Relaxed crystal structures

Be5BO5N (P3m1), relaxed in r2SCAN:
{"group": "P3m1", "cell": {"a": 2.653, "c": 13.127}, "sites": [["B", "1b", "1/3", "2/3", 0], ["O", "1b", "1/3", "2/3", 0.1235], ["Be", "1c", "2/3", "1/3", 0.1651], ["O", "1c", "2/3", "1/3", 0.2896], ["Be", "1b", "1/3", "2/3", 0.3326], ["O", "1b", "1/3", "2/3", 0.4569], ["Be", "1c", "2/3", "1/3", 0.4999], ["O", "1c", "2/3", "1/3", 0.6242], ["Be", "1b", "1/3", "2/3", 0.6672], ["O", "1b", "1/3", "2/3", 0.7916], ["Be", "1c", "2/3", "1/3", 0.8348], ["N", "1c", "2/3", "1/3", 0.9683]]}

BeB2ON2 (P3m1), relaxed in r2SCAN:
{"group": "P3m1", "cell": {"a": 2.58, "c": 12.84}, "sites": [["B", "1a", 0, 0, 0], ["O", "1a", 0, 0, 0.1194], ["Be", "1b", "1/3", "2/3", 0.1701], ["O", "1b", "1/3", "2/3", 0.2912], ["Be", "1c", "2/3", "1/3", 0.3431], ["N", "1c", "2/3", "1/3", 0.4728], ["B", "1a", 0, 0, 0.5102], ["N", "1a", 0, 0, 0.6362], ["B", "1b", "1/3", "2/3", 0.6736], ["N", "1b", "1/3", "2/3", 0.7994], ["B", "1c", "2/3", "1/3", 0.8368], ["N", "1c", "2/3", "1/3", 0.9628]]}

Be7BO7N (P3m1), relaxed in r2SCAN:
{"group": "P3m1", "cell": {"a": 2.661, "c": 17.503}, "sites": [["B", "1b", "1/3", "2/3", 0], ["O", "1b", "1/3", "2/3", 0.0929], ["Be", "1c", "2/3", "1/3", 0.1236], ["O", "1c", "2/3", "1/3", 0.2173], ["Be", "1b", "1/3", "2/3", 0.2491], ["O", "1b", "1/3", "2/3", 0.3427], ["Be", "1c", "2/3", "1/3", 0.3745], ["O", "1c", "2/3", "1/3", 0.468], ["Be", "1b", "1/3", "2/3", 0.4998], ["O", "1b", "1/3", "2/3", 0.5933], ["Be", "1c", "2/3", "1/3", 0.6252], ["O", "1c", "2/3", "1/3", 0.7187], ["Be", "1b", "1/3", "2/3", 0.7505], ["O", "1b", "1/3", "2/3", 0.844], ["Be", "1c", "2/3", "1/3", 0.876], ["N", "1c", "2/3", "1/3", 0.9765]]}

Be4BO4N (Cmc21), relaxed in r2SCAN:
{"group": "Cmc2_1", "cell": {"a": 2.643, "b": 23.211, "c": 4.328}, "sites": [["Be", "4a", 0, 0.0673, 0.0085], ["O", "4a", 0, 0.0683, 0.3867], ["B", "4a", 0, 0.2644, -0.0034], ["N", "4a", 0, 0.2624, 0.3593], ["Be", "4a", 0, 0.4661, 0.0089], ["O", "4a", 0, 0.4671, 0.3868], ["Be", "4a", 0, 0.669, 0], ["O", "4a", 0, 0.6698, 0.3876], ["Be", "4a", 0, 0.865, 0.0102], ["O", "4a", 0, 0.8664, 0.3863]]}

Be9BO9N (Cm), relaxed in r2SCAN:
{"group": "Cm", "cell": {"a": 9.902, "b": 2.662, "c": 10.27, "beta": 93.04}, "sites": [["B", "2a", -0.0008, 0, 0.0014], ["Be", "2a", 0.4012, 0, 0.1959], ["Be", "2a", 0.7996, 0, 0.3983], ["Be", "2a", 0.2003, 0, 0.6008], ["Be", "2a", 0.6012, 0, 0.8023], ["O", "2a", 0.1457, 0, 0.0692], ["O", "2a", 0.5518, 0, 0.2763], ["O", "2a", 0.9509, 0, 0.4752], ["O", "2a", 0.3524, 0, 0.6767], ["O", "2a", 0.7499, 0, 0.8731], ["Be", "2a", 0.2717, 0, 0.9643], ["Be", "2a", 0.664, 0, 0.1652], ["Be", "2a", 0.0669, 0, 0.367], ["Be", "2a", 0.4664, 0, 0.5664], ["Be", "2a", 0.8659, 0, 0.7683], ["O", "2a", 0.0187, 0, 0.8492], ["N", "2a", 0.4291, 0, 0.0352], ["O", "2a", 0.8152, 0, 0.2399], ["O", "2a", 0.2177, 0, 0.4435], ["O", "2a", 0.6167, 0, 0.6444]]}

Be6BO6N (R3m), relaxed in r2SCAN:
{"group": "R3m", "cell": {"a": 2.656, "c": 45.982}, "sites": [["B", "3a", 0, 0, 0], ["O", "3a", 0, 0, 0.0355], ["Be", "3a", 0, 0, 0.7141], ["O", "3a", 0, 0, 0.7496], ["Be", "3a", 0, 0, 0.0952], ["O", "3a", 0, 0, 0.1307], ["Be", "3a", 0, 0, 0.8096], ["O", "3a", 0, 0, 0.8451], ["Be", "3a", 0, 0, 0.1907], ["O", "3a", 0, 0, 0.2262], ["Be", "3a", 0, 0, 0.9051], ["O", "3a", 0, 0, 0.9406], ["Be", "3a", 0, 0, 0.2862], ["N", "3a", 0, 0, 0.3244]]}

Be9BO9N (Pmm2), relaxed in r2SCAN:
{"group": "Pmm2", "cell": {"a": 2.656, "b": 13.362, "c": 3.801}, "sites": [["B", "1a", 0, 0, -0.005], ["N", "1c", 0.5, 0, 0.205], ["Be", "2h", 0.5, 0.0963, 0.4837], ["O", "2g", 0, 0.0948, 0.7486], ["Be", "2g", 0, 0.1984, 0.0004], ["O", "2h", 0.5, 0.2, 0.2502], ["Be", "2h", 0.5, 0.2993, 0.4995], ["O", "2g", 0, 0.2985, 0.7503], ["Be", "2g", 0, 0.3994, -0.0002], ["O", "2h", 0.5, 0.3997, 0.2505], ["Be", "1d", 0.5, 0.5, 0.4996], ["O", "1b", 0, 0.5, 0.7505]]}
